Relaxed structures from a DFT study of interstitial H in amorphous Ga2O3

They can include metastable forms and reference structures, such as a clean host or a free molecule. Learned potentials proposed many of the starting structures, and made any amorphous part.

A periodic cell (72 Ga, 1 H and 108 O atoms, charge +1), relaxed in r2SCAN:
181
Lattice="12.7443 0 0 0 12.7443 0 0 0 12.7443" pbc="T T T"
O 3.466 11.15 0.24
Ga 7.898 12.055 0.262
O 4.147 3.765 0.44
O 8.923 10.502 0.644
O 0.943 12.378 0.562
O 10.85 3.963 0.689
O 9.79 7.705 0.679
Ga 1.714 10.684 0.709
O 1.576 5.271 0.822
Ga 8.046 7.051 0.755
O 6.233 11.274 0.758
Ga 11.813 12.335 0.788
O 7.748 5.288 0.925
O 5.162 6.263 0.859
O 0.996 2.613 1.024
Ga 5.898 4.457 1.011
Ga 8.691 3.679 1.091
Ga 2.096 1.099 1.214
Ga 6.016 9.487 1.178
O 12.693 7.501 1.29
O 6.893 2.912 1.403
Ga 11.999 2.824 1.547
O 8.356 0.522 1.568
Ga 2.638 3.906 1.579
O 11.553 10.688 1.631
O 11.216 1.099 1.651
Ga 4.531 11.773 1.698
O 7.096 8.226 1.877
Ga 10.988 7.304 1.969
Ga 1.495 6.666 2.109
O 3.093 7.659 2.111
Ga 9.73 10.393 2.335
O 5.328 0.501 2.387
O 2.999 2.35 2.439
O 1.551 9.891 2.379
Ga 6.94 1.42 2.451
O 4.715 10.081 2.496
Ga 4.519 6.419 2.64
O 2.809 12.583 2.582
O 9.32 3.097 2.696
O 5.57 4.874 2.921
Ga 9.626 1.141 2.974
O 2.911 5.263 2.957
O 10.738 8.843 3.089
Ga 3.169 9.231 3.081
Ga 12.548 10.067 3.141
O 12.096 3.73 3.19
O 10.448 6.145 3.183
Ga 4.152 1.433 3.465
Ga 10.352 4.383 3.532
O 8.11 10.097 3.517
O 10.017 11.9 3.566
O 0.114 11.792 3.723
Ga 7.026 8.568 3.81
O 0.851 6.605 3.899
O 5.348 7.644 3.862
O 7.93 1.077 3.985
Ga 1.737 12.64 4.21
O 5.677 2.213 4.26
O 8.291 7.306 4.317
O 10.808 1.641 4.362
Ga 5.627 4.022 4.519
Ga 12.665 2.729 4.63
Ga 9.96 8.056 4.649
Ga 11.628 0.055 4.659
Ga 2.13 5.37 4.693
O 3.144 9.09 4.891
O 12.712 9.335 4.902
Ga 8.92 11.14 4.9
O 3.103 1.237 4.976
O 1.622 3.607 4.992
O 0.507 1.06 5.075
O 9.349 4.516 5.122
Ga 6.805 0.932 5.44
Ga 0.057 7.368 5.401
O 2.546 11.543 5.427
Ga 8.139 5.876 5.533
Ga 4.562 8.011 5.527
O 9.924 9.709 5.525
O 3.243 6.598 5.634
O 4.198 4.171 5.732
O 6.581 5.001 5.74
O 11.012 7.069 5.835
O 6.331 9.296 5.776
O 5.363 12.383 5.793
O 7.851 12.055 6.038
Ga 2.966 2.826 6.117
O 11.851 3.596 6.053
Ga 1.899 9.931 6.136
O 10.927 12.013 6.223
Ga 3.654 0.051 6.401
O 0.916 5.742 6.434
Ga 11.581 10.194 6.352
Ga 10.095 3.618 6.558
Ga 6.406 11.017 6.589
O 1.071 8.191 6.812
O 6.941 2.027 6.916
O 8.425 7.087 6.922
O 5.472 7.18 6.945
Ga 5.08 5.316 7.052
O 9.724 1.993 7.238
Ga 0.391 4.167 7.209
O 0.477 10.79 7.156
O 4.036 1.739 7.26
Ga 2.32 6.679 7.266
Ga 7.03 8.256 7.353
O 3.259 9.588 7.508
Ga 10.674 0.417 7.66
O 1.93 3.247 7.656
Ga 10.192 6.92 7.692
O 11.155 8.996 7.75
O 9.694 4.947 7.806
O 8.102 9.932 7.898
O 2.719 12.249 7.988
H 2.99 8.862 8.1
Ga 5.457 2.307 8.229
O 3.507 5.519 8.151
O 12.371 0.815 8.299
Ga 8.13 1.497 8.266
O 5.628 10.921 8.281
O 5.786 4.154 8.395
Ga 0.018 8.206 8.423
Ga 0.864 12.14 8.362
O 11.907 6.557 8.54
O 9.241 0.112 8.816
O 12.265 3.845 8.783
Ga 3.813 10.953 8.789
Ga 9.763 9.709 8.931
O 2.102 7.464 9.014
O 6.398 0.947 9.112
O 6.593 8.322 9.234
O 9.532 7.766 9.298
Ga 2.57 3.157 9.398
Ga 8.903 4.45 9.391
O 10.96 11.164 9.388
Ga 7.034 10.141 9.505
O 8.134 2.802 9.625
Ga 12.465 2.2 9.709
O 0.439 9.261 9.823
Ga 11.852 5.325 9.948
O 7.59 5.625 9.886
Ga 3.164 6.155 9.91
O 4.221 2.637 9.99
O 1.499 1.787 10.054
Ga 5.978 4.758 10.146
Ga 7.923 7.396 10.124
O 3.518 9.714 10.197
O 1.015 11.836 10.243
O 3.91 12.239 10.354
Ga 5.695 0.033 10.486
O 2.205 4.663 10.479
O 8.716 10.084 10.495
O 10.933 1.733 10.629
O 10.204 4.83 10.61
O 4.89 6.158 10.639
Ga 2.033 8.723 10.615
Ga 10.017 12.709 10.565
Ga 12.183 10.674 10.721
Ga 2.298 0.326 10.905
O 6.139 11.023 10.889
O 12.506 3.778 11.249
O 12.731 6.478 11.281
O 8.345 0.224 11.439
Ga 7.5 2.141 11.365
O 2.747 7.247 11.538
O 6.205 3.679 11.601
O 11.199 9.183 11.617
Ga 4.499 10.436 11.586
Ga 10.653 3.326 11.693
O 11.249 11.968 11.823
O 5.923 1.173 11.91
Ga 4.535 2.492 11.879
Ga 0.992 4.984 11.88
O 7.868 7.947 11.874
Ga 9.375 9.211 12.072
O 8.91 2.863 12.23
Ga 4.475 7.15 12.19
O 1.121 9.443 12.217
Ga 12.5 8.065 12.252
O 3.078 1.223 12.353
O 5.065 8.875 12.462

A periodic cell (72 Ga, 1 H and 108 O atoms, charge +1), relaxed in HSE06:
181
Lattice="12.7443 0 0 0 12.7443 0 0 0 12.7443" pbc="T T T"
O 3.476 11.147 0.244
Ga 7.907 12.051 0.262
O 4.157 3.763 0.436
O 8.931 10.499 0.646
O 0.948 12.367 0.58
O 10.847 3.925 0.686
Ga 8.049 7.036 0.749
O 9.783 7.701 0.686
Ga 1.723 10.68 0.709
O 1.583 5.268 0.815
O 6.242 11.263 0.759
Ga 11.821 12.325 0.795
O 7.733 5.279 0.927
O 5.139 6.259 0.868
O 0.998 2.604 1.048
Ga 5.885 4.459 1.043
Ga 8.668 3.661 1.08
Ga 2.103 1.097 1.21
Ga 6.011 9.48 1.177
O 12.685 7.486 1.292
O 6.876 2.911 1.414
O 8.346 0.523 1.567
Ga 11.996 2.801 1.55
Ga 2.642 3.902 1.573
O 11.556 10.685 1.647
O 11.218 1.082 1.658
Ga 4.542 11.765 1.698
O 7.091 8.214 1.864
Ga 10.981 7.301 1.975
Ga 1.486 6.654 2.114
O 3.076 7.654 2.142
Ga 9.735 10.384 2.336
O 5.326 0.487 2.402
Ga 6.929 1.411 2.446
O 3.022 2.349 2.42
O 1.557 9.896 2.382
O 4.708 10.072 2.486
Ga 4.502 6.419 2.646
O 2.808 12.594 2.59
O 9.306 3.091 2.682
O 5.552 4.879 2.934
Ga 9.611 1.138 2.975
O 2.897 5.258 2.955
O 10.73 8.835 3.092
Ga 3.166 9.232 3.093
Ga 12.556 10.07 3.148
O 12.082 3.712 3.189
O 10.438 6.121 3.157
Ga 4.145 1.426 3.468
Ga 10.341 4.37 3.516
O 8.109 10.071 3.513
O 9.999 11.891 3.561
O 0.11 11.785 3.739
Ga 7.033 8.542 3.79
O 0.844 6.604 3.905
O 5.349 7.646 3.857
O 7.91 1.072 3.979
Ga 1.731 12.641 4.206
O 5.664 2.212 4.264
O 8.301 7.306 4.326
O 10.786 1.635 4.358
Ga 5.63 4.018 4.525
Ga 11.621 0.064 4.646
Ga 12.678 2.748 4.631
Ga 2.126 5.384 4.694
Ga 9.956 8.08 4.663
O 3.16 9.109 4.903
O 12.699 9.332 4.902
Ga 8.902 11.13 4.885
O 0.501 1.073 5.03
O 3.098 1.248 4.981
O 1.627 3.625 5.009
O 9.363 4.517 5.12
Ga 6.795 0.923 5.438
Ga 0.057 7.379 5.405
O 2.535 11.554 5.431
Ga 8.148 5.87 5.532
Ga 4.572 8.011 5.524
O 9.926 9.729 5.526
O 3.232 6.613 5.627
O 4.207 4.181 5.736
O 6.596 4.989 5.737
O 11.012 7.086 5.834
O 6.323 9.292 5.791
O 5.353 12.38 5.797
O 7.832 12.037 6.018
Ga 2.979 2.837 6.124
O 11.866 3.584 6.064
Ga 1.914 9.942 6.156
O 10.954 12.027 6.222
Ga 3.649 0.059 6.399
O 0.915 5.754 6.446
Ga 11.587 10.207 6.35
Ga 10.109 3.626 6.552
Ga 6.39 11.013 6.587
O 1.067 8.201 6.815
O 6.935 1.995 6.925
O 8.428 7.085 6.915
O 5.482 7.169 6.927
Ga 5.087 5.315 7.053
O 9.725 2.005 7.227
Ga 0.408 4.171 7.209
O 0.483 10.789 7.165
O 4.042 1.74 7.258
Ga 2.321 6.693 7.264
Ga 7.033 8.253 7.345
O 3.258 9.593 7.525
Ga 10.681 0.44 7.643
O 1.948 3.261 7.661
Ga 10.194 6.918 7.689
O 11.154 9.019 7.749
O 9.705 4.952 7.801
O 8.097 9.93 7.904
O 2.719 12.248 7.983
O 3.516 5.546 8.145
H 2.983 8.87 8.114
Ga 5.457 2.3 8.238
O 12.372 0.816 8.304
Ga 8.14 1.504 8.264
O 5.627 10.93 8.284
O 5.775 4.149 8.396
Ga 0.007 8.224 8.42
Ga 0.867 12.144 8.364
O 11.903 6.575 8.55
O 9.264 0.135 8.812
O 12.285 3.857 8.784
Ga 3.815 10.962 8.796
Ga 9.751 9.709 8.931
O 2.115 7.478 9.01
O 6.412 0.973 9.148
O 6.596 8.316 9.221
O 9.53 7.768 9.282
Ga 2.567 3.163 9.407
Ga 8.912 4.459 9.383
O 10.936 11.157 9.418
Ga 7.024 10.133 9.502
O 8.153 2.811 9.611
Ga 12.464 2.211 9.706
O 0.431 9.255 9.836
Ga 11.858 5.332 9.95
O 7.596 5.629 9.871
Ga 3.173 6.164 9.902
O 4.209 2.626 9.99
O 1.493 1.796 10.053
Ga 5.989 4.761 10.139
Ga 7.927 7.4 10.114
O 3.504 9.735 10.207
O 1.013 11.843 10.24
O 3.907 12.252 10.344
Ga 5.687 0.032 10.49
O 2.212 4.676 10.474
O 8.697 10.051 10.497
O 10.945 1.739 10.634
O 10.212 4.827 10.6
O 4.895 6.15 10.64
Ga 2.033 8.723 10.612
Ga 10.03 12.713 10.565
Ga 12.175 10.672 10.725
Ga 2.3 0.336 10.892
O 6.124 11.021 10.879
O 12.508 3.797 11.246
Ga 7.497 2.138 11.337
O 12.736 6.486 11.283
O 8.361 0.215 11.441
O 2.763 7.252 11.525
O 6.206 3.658 11.568
O 11.2 9.184 11.637
Ga 4.501 10.425 11.592
Ga 10.65 3.328 11.688
O 11.265 11.975 11.828
O 5.928 1.168 11.91
Ga 4.547 2.491 11.873
Ga 0.998 4.997 11.873
O 7.883 7.921 11.868
Ga 9.374 9.202 12.076
O 8.897 2.87 12.214
Ga 4.481 7.141 12.185
O 1.131 9.431 12.226
O 3.071 1.224 12.345
Ga 12.505 8.066 12.259
O 5.069 8.865 12.461

A periodic cell (72 Ga, 1 H and 108 O atoms, charge -1), relaxed in r2SCAN:
181
Lattice="12.7443 0 0 0 12.7443 0 0 0 12.7443" pbc="T T T"
O 3.464 11.175 0.192
Ga 7.854 12.1 0.264
Ga 1.631 10.833 0.435
O 4.184 3.767 0.507
O 9.799 7.669 0.535
O 8.901 10.541 0.603
O 10.803 4.061 0.712
Ga 8.01 7.141 0.672
O 6.215 11.309 0.721
O 1.611 5.351 0.849
Ga 11.726 12.415 0.824
O 7.718 5.373 0.88
O 5.123 6.32 0.914
O 0.917 2.743 0.963
O 0.817 12.511 0.987
Ga 8.678 3.761 1.076
Ga 5.879 4.543 1.109
Ga 5.939 9.53 1.148
Ga 1.999 1.225 1.225
O 6.893 3.001 1.401
O 12.651 7.507 1.361
O 8.305 0.585 1.556
Ga 11.953 2.903 1.567
Ga 2.671 4.006 1.618
O 11.476 10.723 1.603
Ga 4.496 11.835 1.618
O 11.11 1.203 1.653
O 7.106 8.312 1.822
Ga 10.912 7.348 1.922
O 5.272 0.62 2.221
Ga 1.489 6.724 2.164
O 3.066 7.722 2.17
O 1.546 10.028 2.226
Ga 9.652 10.428 2.329
Ga 6.883 1.49 2.435
O 2.838 2.451 2.521
O 4.682 10.161 2.467
O 2.861 12.718 2.57
O 9.283 3.189 2.701
Ga 4.499 6.514 2.721
Ga 9.577 1.214 2.982
O 5.59 4.959 3
O 2.954 5.294 3.012
O 10.511 8.841 2.985
Ga 12.593 10.123 3.02
Ga 3.099 9.362 3.057
O 12.065 3.789 3.221
O 10.44 6.222 3.207
Ga 4.064 1.427 3.398
O 8.046 10.197 3.52
O 9.974 11.96 3.529
Ga 10.322 4.453 3.553
Ga 7.037 8.625 3.798
O 0.037 11.795 3.751
O 0.882 6.566 3.936
O 5.358 7.761 3.865
O 7.901 1.151 3.964
Ga 1.662 12.704 4.079
O 5.636 2.193 4.159
O 8.242 7.302 4.312
O 10.744 1.702 4.403
Ga 5.605 3.979 4.536
Ga 11.578 0.104 4.638
Ga 9.985 7.95 4.585
Ga 12.669 2.826 4.67
O 12.571 9.216 4.683
Ga 2.188 5.411 4.779
O 3.099 9.098 4.855
Ga 8.975 11.16 4.918
O 0.478 1.125 4.963
O 3.122 1.254 4.992
O 1.609 3.667 5.143
O 9.379 4.615 5.145
O 2.574 11.563 5.102
Ga 6.78 0.946 5.396
Ga 0.149 7.42 5.418
Ga 8.034 5.904 5.55
O 9.904 9.647 5.466
O 3.423 6.529 5.601
Ga 4.606 8.052 5.607
O 5.414 12.336 5.638
O 4.252 4.021 5.841
O 6.688 4.741 5.785
O 11.092 7.075 5.834
O 6.448 9.314 5.765
O 7.906 12.114 6.045
O 11.887 3.654 6.129
O 10.781 12.018 6.149
Ga 2.962 2.721 6.194
Ga 2.072 10.103 6.168
Ga 11.59 10.107 6.158
Ga 3.687 12.591 6.287
Ga 10.103 3.665 6.543
O 1.066 5.916 6.503
Ga 6.471 11.037 6.488
O 5.866 6.996 6.699
O 1.138 8.399 6.793
O 0.392 10.956 6.769
O 6.768 1.943 6.933
O 8.561 7.093 6.891
Ga 5.134 5.28 7.05
O 9.526 2.056 7.151
Ga 0.514 4.309 7.202
Ga 2.58 7.051 7.286
Ga 7.17 8.27 7.293
O 3.791 8.58 7.296
O 3.853 1.439 7.384
O 3.116 11.17 7.436
Ga 10.476 0.506 7.503
O 2.004 3.304 7.736
Ga 10.28 6.896 7.662
O 11.274 9.033 7.713
O 9.75 4.939 7.84
O 8.306 9.942 7.876
O 12.15 0.922 8.158
O 3.64 5.736 8.153
O 5.806 10.771 8.191
Ga 8.01 1.507 8.278
Ga 5.288 2.19 8.265
Ga 0.199 11.928 8.32
O 5.681 4.041 8.427
Ga 4.126 10.006 8.397
Ga 0.142 8.199 8.456
O 11.938 6.584 8.55
O 9.229 0.141 8.841
O 12.363 3.901 8.781
Ga 9.918 9.686 8.862
O 1.868 7.335 9.101
H 1.511 12.074 9.069
O 6.36 0.929 9.156
O 6.705 8.369 9.159
O 9.613 7.768 9.292
O 11.348 11.267 9.277
Ga 8.922 4.436 9.389
Ga 2.479 3.037 9.506
Ga 7.208 10.192 9.459
Ga 12.399 2.198 9.591
O 8.133 2.801 9.627
O 7.589 5.623 9.818
O 0.531 9.417 9.778
Ga 3.162 6.099 9.911
O 4.138 2.48 10.023
Ga 11.886 5.351 9.958
O 1.369 1.67 10.105
Ga 5.981 4.744 10.117
Ga 7.979 7.386 10.065
O 3.616 9.51 10.1
O 8.947 10.207 10.428
O 3.861 12.175 10.423
Ga 5.603 0.011 10.497
O 2.253 4.585 10.547
Ga 9.977 0.145 10.607
O 10.901 1.838 10.612
O 10.206 4.889 10.6
Ga 2.042 8.651 10.598
O 4.931 6.14 10.657
O 6.183 11.008 10.809
Ga 12.254 10.724 10.857
Ga 2.28 0.243 10.978
O 12.489 3.843 11.266
O 12.736 6.479 11.315
Ga 7.464 2.158 11.383
Ga 4.442 10.489 11.45
O 1.143 11.569 11.396
O 8.315 0.305 11.457
O 6.169 3.635 11.544
O 2.782 7.143 11.502
Ga 10.654 3.418 11.71
O 11.303 9.245 11.672
O 7.883 8.048 11.779
O 11.143 12.052 11.827
O 5.896 1.148 11.935
Ga 4.523 2.474 11.923
Ga 1.014 4.99 11.918
Ga 9.44 9.274 12.038
O 8.893 2.938 12.213
Ga 4.486 7.165 12.181
Ga 12.562 8.039 12.308
O 1.3 9.156 12.313
O 3.016 1.286 12.392
O 5.025 8.916 12.413

A periodic cell (72 Ga, 1 H and 108 O atoms, charge -1), relaxed in HSE06:
181
Lattice="12.7443 0 0 0 12.7443 0 0 0 12.7443" pbc="T T T"
O 3.47 11.177 0.191
Ga 7.86 12.097 0.275
Ga 1.638 10.834 0.429
O 4.185 3.774 0.493
O 9.794 7.666 0.543
O 8.909 10.541 0.606
O 10.801 4.033 0.719
Ga 8.012 7.133 0.672
O 6.22 11.301 0.717
O 1.615 5.345 0.839
Ga 11.733 12.408 0.826
O 7.707 5.368 0.886
O 5.107 6.321 0.911
O 0.919 2.731 1.005
O 0.822 12.505 0.983
Ga 8.661 3.751 1.075
Ga 5.868 4.546 1.12
Ga 5.935 9.525 1.139
Ga 2.007 1.22 1.229
O 6.878 3.001 1.409
O 12.645 7.489 1.352
O 8.297 0.585 1.563
Ga 11.949 2.884 1.577
Ga 2.673 4.002 1.61
O 11.48 10.725 1.62
Ga 4.503 11.829 1.618
O 11.108 1.188 1.656
O 7.096 8.304 1.813
Ga 10.909 7.338 1.924
Ga 1.482 6.71 2.161
O 3.05 7.716 2.181
O 1.549 10.03 2.222
O 5.279 0.594 2.255
Ga 9.657 10.417 2.331
Ga 6.877 1.488 2.44
O 4.676 10.152 2.45
O 2.877 2.449 2.498
O 2.856 12.723 2.578
O 9.272 3.181 2.694
Ga 4.486 6.516 2.717
Ga 9.569 1.205 2.985
O 5.566 4.959 2.999
O 2.935 5.297 3.003
O 10.498 8.827 2.98
Ga 3.096 9.358 3.049
Ga 12.607 10.137 3.026
O 12.05 3.772 3.229
O 10.426 6.202 3.189
Ga 4.068 1.425 3.407
Ga 10.313 4.44 3.544
O 8.047 10.174 3.517
O 9.966 11.947 3.53
Ga 7.037 8.607 3.79
O 0.041 11.797 3.768
O 0.871 6.567 3.934
O 5.353 7.759 3.862
O 7.889 1.145 3.964
Ga 1.665 12.706 4.087
O 5.636 2.202 4.164
O 8.248 7.303 4.322
O 10.727 1.689 4.4
Ga 5.607 3.986 4.536
Ga 11.576 0.11 4.639
Ga 9.982 7.968 4.588
Ga 12.688 2.841 4.675
O 12.551 9.213 4.673
Ga 2.176 5.423 4.774
O 3.107 9.124 4.847
O 0.474 1.138 4.933
Ga 8.963 11.148 4.905
O 3.126 1.268 4.998
O 1.62 3.678 5.141
O 9.39 4.599 5.147
O 2.571 11.584 5.128
Ga 6.783 0.941 5.402
Ga 0.141 7.423 5.413
Ga 8.059 5.893 5.546
O 9.91 9.658 5.465
O 3.4 6.548 5.589
Ga 4.598 8.057 5.602
O 5.417 12.341 5.656
O 4.258 4.04 5.839
O 6.687 4.765 5.772
O 11.084 7.082 5.827
O 6.447 9.309 5.766
O 7.902 12.096 6.033
O 11.899 3.638 6.143
Ga 2.975 2.737 6.194
Ga 2.094 10.108 6.183
Ga 11.597 10.108 6.158
O 10.806 12.025 6.159
Ga 3.692 12.607 6.297
Ga 10.115 3.656 6.546
O 1.059 5.915 6.501
Ga 6.467 11.029 6.485
O 5.839 7.01 6.708
O 1.126 8.396 6.784
O 0.403 10.939 6.779
O 6.783 1.931 6.941
O 8.553 7.081 6.895
Ga 5.135 5.289 7.05
O 9.54 2.052 7.161
Ga 0.519 4.311 7.21
Ga 2.572 7.058 7.276
Ga 7.166 8.264 7.288
O 3.76 8.609 7.277
O 3.871 1.46 7.377
O 3.125 11.19 7.447
Ga 10.483 0.501 7.513
O 2.01 3.308 7.734
Ga 10.28 6.896 7.658
O 11.272 9.03 7.708
O 9.755 4.933 7.837
O 8.305 9.934 7.881
O 3.641 5.755 8.142
O 12.15 0.911 8.179
O 5.809 10.753 8.185
Ga 8.022 1.51 8.286
Ga 5.301 2.199 8.268
Ga 0.194 11.913 8.322
O 5.68 4.051 8.424
Ga 4.125 10.013 8.397
Ga 0.139 8.197 8.45
O 11.934 6.583 8.551
O 12.378 3.9 8.791
O 9.245 0.156 8.861
Ga 9.915 9.679 8.859
O 1.873 7.344 9.091
H 1.508 12.059 9.079
O 6.365 0.942 9.166
O 6.715 8.359 9.155
O 9.615 7.763 9.282
O 11.352 11.245 9.274
Ga 8.925 4.44 9.386
Ga 2.479 3.042 9.504
Ga 7.208 10.179 9.458
Ga 12.404 2.197 9.593
O 8.14 2.807 9.625
O 7.596 5.623 9.82
O 0.519 9.398 9.787
Ga 3.163 6.107 9.898
O 4.135 2.491 10.021
Ga 11.889 5.353 9.959
O 1.373 1.674 10.101
Ga 5.986 4.75 10.113
Ga 7.989 7.385 10.061
O 3.607 9.525 10.097
O 8.939 10.179 10.426
O 3.862 12.184 10.434
Ga 5.601 0.016 10.496
O 2.253 4.597 10.531
Ga 9.978 0.174 10.631
O 10.916 1.85 10.629
O 10.212 4.885 10.592
Ga 2.04 8.654 10.591
O 4.927 6.136 10.652
O 6.175 11.012 10.793
Ga 12.25 10.721 10.857
Ga 2.277 0.245 10.98
O 12.492 3.866 11.274
O 12.74 6.493 11.307
Ga 7.459 2.166 11.377
Ga 4.443 10.492 11.445
O 1.138 11.572 11.396
O 8.318 0.311 11.474
O 6.168 3.631 11.525
O 2.789 7.151 11.487
Ga 10.657 3.429 11.714
O 11.302 9.25 11.689
O 7.895 8.03 11.778
O 11.146 12.059 11.827
O 5.894 1.155 11.927
Ga 4.523 2.479 11.915
Ga 1.023 5.014 11.904
Ga 9.438 9.268 12.042
O 8.885 2.949 12.207
Ga 4.488 7.163 12.172
Ga 12.565 8.045 12.309
O 1.3 9.16 12.308
O 3.008 1.292 12.389
O 5.026 8.915 12.404

A periodic cell (72 Ga and 108 O atoms), relaxed in r2SCAN:
180
Lattice="12.7443 0 0 0 12.7443 0 0 0 12.7443" pbc="T T T"
O 3.425 11.147 0.195
Ga 7.864 12.089 0.261
O 4.261 3.76 0.517
O 0.874 12.365 0.546
O 8.896 10.526 0.642
O 10.795 3.985 0.704
Ga 8.028 7.117 0.749
O 9.788 7.719 0.679
Ga 1.698 10.707 0.718
O 6.206 11.317 0.742
O 0.769 2.525 0.798
Ga 11.758 12.342 0.817
O 1.616 5.26 0.911
O 7.748 5.344 0.897
O 5.133 6.319 0.933
Ga 1.97 1.184 1.125
Ga 8.697 3.713 1.072
Ga 5.938 4.552 1.124
Ga 5.952 9.54 1.192
O 12.716 7.507 1.342
O 6.901 2.985 1.406
O 8.278 0.572 1.559
Ga 11.91 2.79 1.561
O 11.517 10.671 1.619
Ga 4.489 11.843 1.603
O 11.108 1.081 1.682
Ga 2.838 4.071 1.666
O 7.078 8.288 1.864
Ga 10.983 7.336 1.981
O 5.199 0.651 2.201
Ga 1.537 6.715 2.179
O 3.103 7.743 2.171
Ga 9.688 10.396 2.346
Ga 6.849 1.475 2.43
O 1.535 9.941 2.391
O 2.756 2.464 2.455
O 4.664 10.19 2.485
O 2.736 12.715 2.499
O 9.291 3.136 2.697
Ga 4.565 6.541 2.745
Ga 9.542 1.159 2.993
O 5.638 4.973 3.011
O 3.02 5.347 3.047
O 10.679 8.848 3.085
Ga 12.53 10.106 3.139
O 12.089 3.722 3.187
O 10.493 6.162 3.198
Ga 3.157 9.323 3.164
Ga 4.021 1.501 3.363
Ga 10.35 4.395 3.532
O 8.102 10.136 3.538
O 9.982 11.919 3.543
O 0.038 11.858 3.67
Ga 7.064 8.597 3.834
O 5.361 7.791 3.907
O 7.847 1.086 3.954
O 0.935 6.634 3.957
O 5.613 2.215 4.135
Ga 1.66 12.738 4.101
O 8.304 7.29 4.3
O 10.67 1.678 4.415
Ga 11.581 0.138 4.619
Ga 5.657 3.994 4.551
Ga 0.035 2.881 4.658
Ga 10.009 7.989 4.667
Ga 2.229 5.462 4.822
O 12.656 9.328 4.852
Ga 8.983 11.139 4.933
O 0.468 1.157 4.972
O 3.124 1.261 4.962
O 3.162 9.157 4.955
O 1.699 3.69 5.07
O 9.418 4.573 5.132
O 2.495 11.597 5.197
Ga 6.768 0.918 5.407
Ga 8.116 5.879 5.543
Ga 0.181 7.45 5.456
O 9.937 9.669 5.531
O 3.459 6.57 5.652
Ga 4.651 8.096 5.684
O 5.406 12.318 5.686
O 4.292 4.055 5.845
O 6.722 4.781 5.793
O 11.134 7.063 5.841
O 6.464 9.307 5.794
O 11.944 3.67 6.11
O 7.918 12.096 6.057
Ga 2.998 2.757 6.178
O 10.879 12.019 6.166
Ga 2.067 10.121 6.276
Ga 11.613 10.161 6.29
Ga 3.677 12.613 6.317
Ga 10.157 3.644 6.535
O 1.098 5.919 6.506
Ga 6.491 11.026 6.53
O 5.87 7.021 6.765
O 1.174 8.381 6.849
O 6.817 1.949 6.921
O 8.601 7.106 6.868
Ga 5.158 5.3 7.072
O 0.438 10.92 7.074
O 9.622 2.038 7.182
Ga 0.503 4.347 7.246
Ga 2.625 7.064 7.334
Ga 7.206 8.256 7.338
O 3.883 1.483 7.359
O 3.79 8.637 7.362
Ga 10.57 0.492 7.533
O 3.073 11.261 7.552
O 2.034 3.373 7.705
Ga 10.292 6.883 7.682
O 11.259 8.967 7.742
O 9.747 4.927 7.819
O 8.304 9.907 7.91
O 3.667 5.743 8.209
O 5.819 10.779 8.231
O 12.231 0.824 8.292
Ga 8.066 1.476 8.255
Ga 5.338 2.204 8.257
O 5.714 4.055 8.428
Ga 4.124 10.073 8.447
Ga 0.128 8.138 8.455
O 11.957 6.517 8.555
Ga 0.173 11.843 8.622
O 9.27 0.112 8.819
O 12.344 3.864 8.783
Ga 9.911 9.649 8.92
O 6.388 0.912 9.132
O 1.887 7.321 9.143
O 6.711 8.337 9.206
O 9.617 7.725 9.319
Ga 8.918 4.422 9.371
O 11.22 11.15 9.357
Ga 2.544 3.126 9.464
Ga 7.205 10.156 9.5
O 8.164 2.771 9.605
Ga 12.441 2.196 9.662
O 7.587 5.606 9.831
O 0.473 9.325 9.792
O 1.456 1.75 10.027
O 4.176 2.503 10.001
Ga 11.885 5.309 9.985
Ga 3.15 6.127 9.971
Ga 5.966 4.759 10.129
Ga 7.99 7.359 10.11
O 3.601 9.534 10.135
O 0.958 11.854 10.321
O 3.885 12.165 10.427
O 8.896 10.152 10.477
Ga 5.634 12.737 10.474
Ga 10.018 0.041 10.589
O 2.267 4.605 10.597
O 10.202 4.838 10.6
Ga 2.031 8.676 10.576
O 10.941 1.756 10.655
O 4.896 6.141 10.721
O 6.186 10.996 10.84
Ga 2.321 0.313 10.869
Ga 12.239 10.605 10.93
O 12.485 3.808 11.247
Ga 7.487 2.125 11.338
O 8.354 0.25 11.442
O 0.008 6.433 11.361
O 6.192 3.616 11.521
Ga 4.46 10.486 11.477
O 2.743 7.252 11.596
Ga 10.641 3.35 11.701
O 11.226 9.127 11.654
O 7.899 7.983 11.837
O 11.174 11.941 11.845
O 5.929 1.128 11.913
Ga 4.573 2.474 11.903
Ga 0.999 4.911 11.976
Ga 9.398 9.239 12.086
O 8.885 2.892 12.206
Ga 4.48 7.196 12.228
O 1.066 9.49 12.192
O 3.051 1.277 12.34
Ga 12.539 8.015 12.3
O 5.044 8.933 12.45
